Relaxed structures from a DFT study of the reaction As-Se + H2O → As-OH + H-Se of one molecule with one As-Se bond in amorphous As2Se3

They can include metastable forms, forms that only their symmetry keeps from distorting, and reference structures, such as a clean host or a free molecule. Many lattices were held, and may come from another functional. Learned potentials proposed many of the starting structures, and made any amorphous part.

A cell of the film after the reaction (42 As, 2 H, 1 O and 63 Se atoms), relaxed in r2SCAN+rVV10:
108
Lattice="14.4986 0.0658 0.3982 0.066 14.5726 -0.5141 0.3982 -0.5143 14.3585" pbc="T T T"
Se 4.404 5.457 0.155
As 11.904 3.454 0.346
As 0.977 13.81 0.396
Se 8.512 13.548 0.613
Se 7.868 3.311 0.665
Se 12.544 7.036 0.746
As 0.113 5.853 0.886
Se 0.279 11.617 1.21
Se 3.238 13.988 1.212
As 8.755 8.482 1.319
Se 2.705 3.181 1.495
Se 11.09 1.537 1.563
Se 13.902 3.602 1.682
Se 10.187 10.325 1.713
Se 3.991 10.196 1.817
As 4.901 4.05 2.021
As 6.879 12.846 2.242
As 9.151 2.485 2.588
As 3.442 7.964 2.642
Se 1.115 8.541 2.692
As 9.966 4.868 2.946
H 7.4 1.182 3.019
Se 6.882 8.314 2.983
Se 11.435 13.124 2.979
Se 6.005 0.616 3.139
As 2.245 14.336 3.36
Se 14.603 6.545 3.619
As 13.76 12.642 3.601
As 5.448 10.319 3.723
As 2.072 3.642 3.825
Se 10.348 7.802 3.757
Se 4.002 5.066 4.11
Se 7.94 5.053 4.214
Se 8.106 12.488 4.195
Se 11.638 4.551 4.65
Se 3.782 12.995 4.628
Se 13.184 10.623 4.738
As 10.87 11.552 4.745
As 8.318 7.424 4.828
Se 3.112 1.713 4.921
Se 4.163 8.675 4.906
Se 13.648 1.542 5.238
As 11.32 2.236 5.181
H 8.946 0.203 5.265
As 1.908 11.679 5.471
O 8.399 0.965 5.55
As 6.752 0.294 5.848
Se 5.964 2.564 6.397
Se 7.585 10.332 6.535
Se 11.003 13.277 6.476
As 1.92 4.408 6.849
Se 2.374 6.751 6.897
Se 0.876 13.403 6.883
As 6.031 11.989 7.195
Se 10.79 6.786 7.387
Se 3.071 10.762 7.359
Se 14.029 4.555 7.486
As 13.68 2.15 7.579
Se 11.291 2.379 7.638
Se 14.01 8.657 7.672
Se 7.606 13.886 7.815
Se 10.737 10.087 7.96
As 7.642 2.792 8.069
Se 7.58 5.202 8.115
As 12.197 12.029 8.139
Se 3.909 0.024 8.292
As 7.838 9.031 8.61
As 2.474 12.843 8.609
As 0.816 7.159 8.689
As 11.975 8.262 8.917
Se 5.439 8.806 9.042
Se 2.788 3.91 9.077
As 9.787 5.398 9.08
As 5.603 11.128 9.586
As 5.792 0.106 9.856
Se 11.309 13.379 9.928
Se 6.193 2.452 10.001
Se 2.126 8.662 10.052
As 0.864 3.06 10.157
Se 7.916 10.86 10.171
Se 14.21 11.088 10.396
Se 1.661 0.858 10.836
Se 9.186 7.072 10.769
Se 4.782 5.842 10.922
As 13.405 13.261 11.172
Se 12.203 5.198 11.639
As 2.724 6.889 11.626
Se 8.808 3.773 11.688
As 4.179 13.597 11.674
As 5.986 7.543 12.177
Se 8.46 0.198 12.294
Se 1.411 3.869 12.374
Se 12.093 8.83 12.477
Se 2.032 12.686 12.523
As 10.017 5.675 12.569
As 14.021 10.317 12.697
As 13.494 6.89 12.784
Se 13.091 1.541 12.877
Se 5.986 12.478 12.851
Se 4.691 1.183 13.034
As 0.951 1.577 13.062
Se 3.881 8.439 13.06
As 9.651 2.094 13.185
Se 12.868 12.341 13.358
As 6.746 0.085 14.034
Se 6.792 6.163 14.027
Se 7.822 9.431 14.147
As 9.722 10.896 14.058

A cell of the film with the gas or its products, at a minimum along the reaction's path (42 As, 2 H, 1 O and 63 Se atoms), relaxed in r2SCAN+rVV10:
108
Lattice="14.9012 -0.2211 -0.0206 -0.2177 14.3998 -0.0265 -0.032 -0.0269 14.0221" pbc="T T T"
As 10.829 9.854 0.189
Se 1.749 12.056 0.244
As 12.54 3.498 0.506
As 5.905 6.182 0.581
As 4.681 1.273 0.678
As 2.192 4.224 0.912
As 1.153 0.62 1.171
As 9.632 5.362 1.408
Se 1.436 6.485 1.491
Se 13.539 11.783 1.754
Se 6.388 10.784 1.99
Se 0.669 2.865 2.162
Se 4.216 3.812 2.279
As 8.734 12.779 2.442
Se 9.713 7.52 2.503
As 4.045 10.513 2.533
Se 8.441 2.68 2.571
As -0.043 10.192 2.73
Se 10.905 13.942 2.678
Se 3.614 0.097 2.77
Se 12.83 8.715 2.883
As 7.355 7.563 2.989
As 6.767 1.063 3.124
As 10.692 2.8 3.551
As 13.459 6.494 3.603
Se 4.202 8.322 3.553
Se 9.458 10.792 3.657
Se 0.955 6.876 3.763
As 3.463 2.17 3.957
As 7.259 9.854 4.032
Se 0.025 0.394 4.293
Se 7.515 13.658 4.314
Se 13.675 3.5 4.582
Se 3.954 11.532 4.718
Se 10.975 0.691 4.753
Se 0.277 11.286 4.877
As 13.344 12.651 4.863
Se 5.648 2.014 5.035
As 7.505 6.081 5.036
Se 10.233 4.378 5.295
Se 5.216 6.253 5.719
As 4.292 9.375 5.775
As 13.98 1.555 5.964
Se 13.085 6.732 5.979
Se 8.81 7.755 6.291
As 12.432 4.478 6.385
Se 2.001 9.09 6.533
Se 11.997 9.869 6.559
Se 1.3 2.395 6.89
Se 2.476 13.491 7.035
As 8.677 0.99 7.057
As 5.09 4.282 7.192
Se 2.177 5.558 7.213
Se 13.291 13.199 7.233
Se 7.474 3.966 7.529
Se 9.25 13.108 7.454
Se 5.777 11.707 7.691
As 13.815 10.874 7.802
Se 10.488 2.219 8.094
As 7.538 8.144 8.306
As 0.614 4.152 8.395
As 2.281 7.663 8.47
As 1.372 0.192 8.741
As 11.217 9.007 8.675
As 3.997 12.82 8.795
Se 7.039 0.778 8.863
Se 8.972 9.965 8.982
As 7.495 12.864 9.051
Se -0.019 7.819 9.152
Se 4.921 5.27 9.378
As 2.637 10.909 9.61
Se 3.171 1.576 9.68
As 7.191 4.604 9.868
Se 12.54 10.659 9.854
Se 8.424 6.686 10.017
As 10.606 0.915 10.13
O 12.059 5.825 10.111
H 11.119 6.053 10.217
Se 0.916 12.456 10.259
Se 12.983 0.659 10.388
Se 1.65 3.196 10.403
As 12.967 3.099 10.677
H 12.508 6.212 10.883
As 0.58 8.851 11.31
As 10.592 3.063 11.446
Se 4.054 10.873 11.598
As 9.262 12.365 11.836
As 6.333 0.037 11.871
As 4.262 7.592 11.853
Se 1.913 7.016 12.168
Se 11.647 8.647 12.263
As 2.998 12.923 12.435
Se 5.913 2.22 12.511
Se 4.805 5.332 12.523
Se 14.114 3.602 12.724
Se 8.543 0.011 12.787
Se 13.794 7.712 12.777
Se 7.546 11.043 12.849
Se 8.818 9.098 12.978
Se 14.219 0.061 13.499
Se 2.58 1.424 13.455
As 14.311 12.089 13.475
Se 10.898 1.998 13.572
Se 8.009 5.625 13.619
Se 10.88 12.188 13.661
Se 5.22 8.434 13.906
Se 5.006 13.261 13.888
Se 11.502 5.615 13.984

A cell of the film with the gas or its products, at a minimum along the reaction's path (42 As, 2 H, 1 O and 63 Se atoms), relaxed in r2SCAN+rVV10:
108
Lattice="14.9012 -0.2211 -0.0206 -0.2177 14.3998 -0.0265 -0.032 -0.0269 14.0221" pbc="T T T"
Se 13.287 8.65 0.006
Se 5.119 13.281 -0.008
As 11.143 9.823 0.242
Se 1.862 12.083 0.311
As 12.466 3.632 0.604
As 5.787 6.189 0.56
As 4.75 1.29 0.796
As 2.206 4.241 0.996
As 1.223 0.625 1.128
As 9.505 5.405 1.322
Se 1.424 6.505 1.547
Se 13.688 11.953 1.862
Se 6.481 10.738 1.962
Se 0.677 2.84 2.181
Se 4.241 3.815 2.355
Se 9.662 7.572 2.397
Se 8.492 2.567 2.507
As 4.121 10.511 2.494
As 8.839 12.669 2.532
Se 10.968 13.904 2.771
Se 3.569 0.106 2.859
As -0.033 10.309 2.926
As 7.328 7.547 2.98
As 6.812 0.998 3.141
Se 12.779 8.949 3.193
Se 4.222 8.333 3.545
As 10.687 2.787 3.586
As 13.391 6.626 3.625
Se 0.893 6.963 3.795
Se 9.482 10.729 3.868
As 7.258 9.817 4.047
As 3.514 2.165 4.051
Se 7.568 13.595 4.34
Se -0.007 0.412 4.363
Se 13.683 3.561 4.577
Se 3.968 11.559 4.675
Se 10.973 0.698 4.809
As 7.497 6.04 5.012
As 13.323 12.704 5.04
Se 5.737 1.99 5.058
Se 0.294 11.388 5.07
Se 10.185 4.335 5.347
As 4.368 9.424 5.747
Se 5.242 6.286 5.778
As 13.946 1.625 5.981
Se 12.966 6.769 5.992
Se 8.829 7.664 6.295
As 12.411 4.489 6.389
Se 2.089 9.148 6.529
Se 12.02 9.906 6.679
Se 1.271 2.386 6.938
Se 2.512 13.544 7.128
As 8.642 0.99 7.225
As 5.104 4.264 7.185
Se 2.173 5.53 7.151
Se 13.304 13.269 7.405
Se 9.239 13.117 7.579
Se 7.475 4.004 7.653
Se 5.795 11.848 7.678
As 13.75 10.925 8.026
Se 10.569 2.139 8.108
As 7.398 8.215 8.153
As 0.586 4.18 8.389
As 2.331 7.636 8.397
H 10.535 4.555 8.671
As 11.116 9.055 8.749
As 1.386 0.21 8.835
O 10.994 5.404 8.814
Se 8.858 10.009 8.837
As 4.024 12.861 8.877
Se 0.004 7.829 8.981
Se 7.13 0.804 9.121
H 10.284 6.019 9.076
As 7.492 12.852 9.177
Se 4.769 5.184 9.381
Se 3.153 1.671 9.735
As 2.702 10.924 9.69
As 7.053 4.696 9.961
Se 12.32 10.737 9.992
Se 13.401 1.499 10.074
Se 8.11 6.886 10.051
As 11.035 1.007 10.194
Se 1.637 3.316 10.425
Se 0.987 12.467 10.369
As 13.021 3.767 10.902
As 0.456 8.781 11.182
As 10.638 3.106 11.541
Se 4.163 10.883 11.654
As 4.14 7.571 11.836
As 9.431 12.114 11.845
Se 13.313 7.563 11.922
As 6.525 -0.006 12.104
Se 1.799 7.009 12.148
Se 10.05 8.838 12.337
Se 4.69 5.308 12.521
As 3.112 12.936 12.512
Se 8.2 10.219 12.763
Se 6.32 2.185 12.871
Se 14.181 3.682 12.993
Se 8.477 13.994 13.036
Se 14.314 0.023 13.421
Se 2.695 1.47 13.472
As 14.403 12.053 13.533
Se 11.24 12.156 13.479
Se 11.029 1.961 13.594
Se 7.885 5.711 13.557
Se 11.316 5.599 13.824
Se 5.091 8.429 13.898

A cell of the film after the reaction (42 As, 2 H, 1 O and 63 Se atoms), relaxed in r2SCAN+rVV10:
108
Lattice="14.9012 -0.2211 -0.0206 -0.2177 14.3998 -0.0265 -0.032 -0.0269 14.0221" pbc="T T T"
Se 14.498 8.425 0.014
H 13.756 7.171 0.293
As 10.919 10.103 0.274
Se 1.656 12.148 0.342
As 5.879 6.11 0.419
As 12.513 3.742 0.475
As 4.636 1.253 0.61
As 2.219 4.216 0.839
As 1.104 0.701 1.196
As 9.61 5.466 1.219
Se 1.556 6.506 1.435
Se 6.353 10.711 1.83
Se 13.465 11.808 1.849
Se 0.668 2.971 2.155
Se 4.271 3.776 2.158
Se 9.6 7.602 2.338
As 4.001 10.422 2.346
Se 8.478 2.65 2.428
As 8.682 12.724 2.388
Se 10.825 13.926 2.639
Se 3.557 0.125 2.761
As 7.245 7.529 2.845
As 14.694 9.925 2.822
As 6.767 1.073 2.997
Se 12.609 8.758 3.04
Se 4.159 8.248 3.399
As 10.687 2.748 3.493
As 13.276 6.469 3.451
Se 0.793 6.843 3.638
Se 9.354 10.769 3.692
As 3.493 2.215 3.905
As 7.148 9.807 3.913
Se 14.765 0.064 4.245
Se 7.424 13.637 4.208
Se 3.828 11.474 4.521
Se 13.685 3.441 4.648
Se 10.874 0.661 4.73
Se 5.697 2.028 4.93
As 7.43 6.007 4.863
As 13.15 12.586 4.903
Se 0.038 11.195 5.047
Se 10.183 4.35 5.201
Se 5.153 6.169 5.59
As 4.308 9.353 5.592
Se 13.005 6.673 5.827
As 13.916 1.445 5.979
Se 8.661 7.693 6.155
As 12.347 4.445 6.35
Se 2.049 9.006 6.363
Se 11.778 9.766 6.5
Se 1.283 2.119 6.837
Se 2.217 5.306 6.916
As 5.069 4.168 7.036
As 8.575 0.94 7.079
Se 2.355 13.24 7.073
Se 13.092 13.125 7.283
Se 7.462 3.916 7.415
Se 9.131 13.052 7.467
Se 5.657 11.559 7.722
As 13.535 10.76 7.824
Se 10.403 2.191 8.058
As 7.285 8.025 8.121
As 0.652 3.987 8.218
As 2.352 7.43 8.161
As 10.885 8.904 8.576
Se 0.032 7.486 8.662
As 1.025 14.361 8.726
Se 6.889 0.722 8.832
Se 8.664 9.88 8.818
As 3.85 12.596 8.85
As 7.359 12.813 9.038
Se 4.828 5.079 9.248
Se 3.058 1.334 9.684
As 7.124 4.53 9.749
As 2.484 10.69 9.685
Se 12.108 10.567 9.807
Se 8.227 6.674 9.873
Se 13.316 1.344 10.025
As 10.907 1.056 10.123
Se 1.672 3.126 10.278
Se 0.756 12.239 10.294
As 13.07 3.665 10.717
As 0.201 8.107 11.005
O 13.678 6.784 11.194
As 10.65 3.222 11.381
As 4.104 7.415 11.688
Se 3.853 10.708 11.705
As 6.267 -0.028 11.816
H 13.043 7.209 11.804
As 9.261 12.423 11.797
Se 1.849 6.512 11.866
Se 5.787 2.165 12.423
Se 4.845 5.217 12.354
Se 9.49 9.197 12.502
As 2.902 12.834 12.451
Se 7.755 10.75 12.666
Se 8.464 0.019 12.753
Se 14.197 3.704 12.832
Se 12.668 9.339 12.812
Se 2.518 1.421 13.428
Se 7.999 5.701 13.432
Se 10.934 2.183 13.514
Se 14.106 0.188 13.597
As 14.221 12.226 13.558
Se 10.88 12.435 13.633
Se 11.479 5.816 13.793
Se 5.02 8.302 13.772
Se 4.954 13.2 13.823

A cell of the film after the gas was taken out (42 As and 63 Se atoms), relaxed in r2SCAN+rVV10:
105
Lattice="14.9012 -0.2211 -0.0206 -0.2177 14.3998 -0.0265 -0.032 -0.0269 14.0221" pbc="T T T"
Se 11.526 5.6 0.042
As 10.832 9.819 0.093
Se 1.786 12.06 0.24
As 5.867 6.159 0.563
As 4.699 1.25 0.669
As 12.539 3.494 0.685
As 2.223 4.224 0.938
As 1.164 0.591 1.096
As 9.57 5.349 1.432
Se 1.466 6.488 1.504
Se 13.56 11.816 1.741
Se 6.368 10.799 1.976
Se 0.69 2.832 2.147
Se 4.222 3.782 2.324
Se 9.675 7.521 2.488
As 4.027 10.523 2.531
As 8.734 12.765 2.478
Se 8.365 2.654 2.611
Se 3.538 0.058 2.726
As -0.062 10.209 2.734
Se 10.903 13.937 2.723
Se 12.817 8.72 2.86
As 7.314 7.568 2.963
As 6.73 0.991 3.168
Se 4.183 8.327 3.544
As 10.625 2.788 3.566
As 13.466 6.503 3.574
Se 9.443 10.762 3.666
Se 0.961 6.905 3.764
As 3.408 2.116 3.945
As 7.229 9.851 4.018
Se -0.003 0.387 4.293
Se 7.528 13.618 4.367
Se 13.663 3.492 4.573
Se 3.931 11.526 4.724
Se 10.947 0.698 4.784
Se 0.249 11.285 4.892
As 13.32 12.656 4.898
As 7.465 6.083 5.004
Se 5.567 1.903 5.066
Se 10.206 4.397 5.294
Se 5.168 6.227 5.666
As 4.269 9.363 5.774
Se 13.059 6.738 5.945
As 13.969 1.554 5.97
Se 8.741 7.776 6.259
As 12.411 4.485 6.358
Se 1.976 9.088 6.538
Se 11.995 9.865 6.588
Se 1.292 2.368 6.891
Se 2.504 13.474 7.048
As 8.661 0.967 7.141
As 5.022 4.272 7.16
Se 2.101 5.545 7.18
Se 13.306 13.192 7.275
Se 7.403 3.9 7.453
Se 9.276 13.11 7.571
Se 5.784 11.631 7.703
As 13.812 10.855 7.836
Se 10.401 2.29 8.167
As 7.535 8.084 8.334
As 0.589 4.109 8.403
As 2.225 7.626 8.459
As 11.226 8.971 8.699
As 1.395 0.166 8.751
Se 6.93 0.725 8.849
As 4.008 12.758 8.806
Se 8.974 9.907 9.002
Se -0.074 7.806 9.148
As 7.452 12.831 9.079
Se 4.934 5.291 9.338
As 2.634 10.861 9.626
Se 3.185 1.584 9.669
As 7.193 4.554 9.797
Se 8.519 6.566 9.916
Se 12.538 10.622 9.89
Se 13.397 1.582 10
As 11.023 1.085 10.16
Se 0.941 12.438 10.275
Se 1.71 3.244 10.405
As 13.01 3.794 10.939
As 0.53 8.82 11.316
As 10.636 3.129 11.581
Se 4.076 10.848 11.599
As 9.286 12.312 11.715
As 6.349 0.061 11.836
As 4.224 7.578 11.846
Se 1.877 6.989 12.16
Se 11.613 8.502 12.22
As 3.04 12.909 12.424
Se 4.792 5.317 12.491
Se 8.626 0.025 12.585
Se 6.002 2.228 12.576
Se 13.772 7.67 12.797
Se 7.562 11.069 12.818
Se 14.202 3.627 13.004
Se 8.754 9.081 12.984
Se 14.239 -0.012 13.359
Se 2.613 1.423 13.415
As 14.338 12.032 13.45
Se 10.902 12.141 13.548
Se 11.01 1.951 13.627
Se 7.985 5.619 13.614
Se 5.182 8.412 13.902
Se 5.052 13.257 13.877
